Relaxed structures from a DFT study of gaseous YCl3(NHMe2); name: trichloro(dimethylamine)yttrium

They can include metastable forms and fragments. An ion may have rearranged or come apart. Learned potentials proposed many of the starting structures.

The neutral form of YCl3(NHMe2) (2 C, 3 Cl, 7 H, 1 N and 1 Y atoms, singlet), relaxed in ωB97X-D3(BJ):
14
pbc="F F F"
Y -0.79 0.478 1.821
Cl 0.836 -1.135 2.733
Cl -3.133 -0.225 1.53
Cl -0.294 2.889 1.923
C -0.42 -1.171 -0.903
N -0.153 0.215 -0.465
C 1.265 0.599 -0.63
H -0.109 -1.33 -1.949
H 0.141 -1.862 -0.257
H -1.493 -1.386 -0.803
H -0.726 0.847 -1.019
H 1.397 1.647 -0.326
H 1.882 -0.039 0.019
H 1.598 0.473 -1.674

The cation of YCl3(NHMe2) (2 C, 3 Cl, 7 H, 1 N and 1 Y atoms, charge +1, doublet), relaxed in ωB97X-D3(BJ):
14
pbc="F F F"
Y -1.239 1.025 2.901
Cl -0.143 -1.078 2.379
Cl -2.498 1.341 0.819
Cl 0.446 2.719 2.95
C -0.136 -1.5 -1.305
N -0.13 -0.179 -0.752
C 1.055 0.615 -0.615
H -1.046 -1.642 -1.908
H 0.774 -1.679 -1.891
H -0.181 -2.214 -0.458
H -1.008 0.192 -0.357
H 0.821 1.566 -0.121
H 1.796 0.045 -0.026
H 1.488 0.789 -1.617

The anion of YCl3(NHMe2) (2 C, 3 Cl, 7 H, 1 N and 1 Y atoms, charge -1, doublet), relaxed in ωB97X-D3(BJ):
14
pbc="F F F"
Y -0.616 1.142 1.722
Cl 1.107 -0.612 2.417
Cl -2.939 0.735 0.735
Cl -1.095 2.358 3.884
C -0.45 -1.258 -0.67
N -0.051 0.15 -0.563
C 1.327 0.363 -1.012
H -0.319 -1.647 -1.699
H 0.168 -1.852 0.018
H -1.504 -1.357 -0.376
H -0.687 0.717 -1.118
H 1.563 1.436 -0.963
H 2.006 -0.169 -0.33
H 1.49 -0.006 -2.044

The neutral form of YCl2(NHMe2) (2 C, 2 Cl, 7 H, 1 N and 1 Y atoms, doublet), relaxed in ωB97X-D3(BJ):
13
pbc="F F F"
Y -1.9 1.203 0.237
Cl -0.857 3.367 0.815
Cl -2.618 -0.752 1.571
C 0.014 -1.052 -1.156
N 0.189 0.229 -0.444
C 1.013 0.088 0.775
H 0.984 -1.495 -1.437
H -0.586 -0.89 -2.064
H -0.524 -1.752 -0.501
H 0.645 0.894 -1.064
H 1.14 1.075 1.244
H 0.495 -0.578 1.48
H 2.004 -0.337 0.545

The cation of YCl2(NHMe2) (2 C, 2 Cl, 7 H, 1 N and 1 Y atoms, charge +1, singlet), relaxed in ωB97X-D3(BJ):
13
pbc="F F F"
Y -1.739 1.158 0.273
Cl -1.118 3.25 1.23
Cl -2.674 -0.591 1.605
C 0.027 -1.09 -1.185
N 0.256 0.243 -0.569
C 0.999 0.15 0.719
H 0.977 -1.625 -1.339
H -0.472 -0.971 -2.159
H -0.609 -1.695 -0.52
H 0.808 0.809 -1.21
H 1.259 1.159 1.071
H 0.366 -0.352 1.472
H 1.919 -0.444 0.61

The anion of YCl2(NHMe2) (2 C, 2 Cl, 7 H, 1 N and 1 Y atoms, charge -1, singlet), relaxed in ωB97X-D3(BJ):
13
pbc="F F F"
Y -1.512 1.154 1.588
Cl -0.67 -0.943 2.755
Cl -2.186 2.457 -0.515
C -0.523 -0.864 -0.858
N 0.066 0.307 -0.209
C 1.458 0.107 0.189
H 0.044 -1.175 -1.757
H -1.558 -0.63 -1.152
H -0.545 -1.697 -0.139
H -0.018 1.108 -0.828
H 1.832 1.023 0.673
H 1.504 -0.706 0.927
H 2.108 -0.141 -0.673
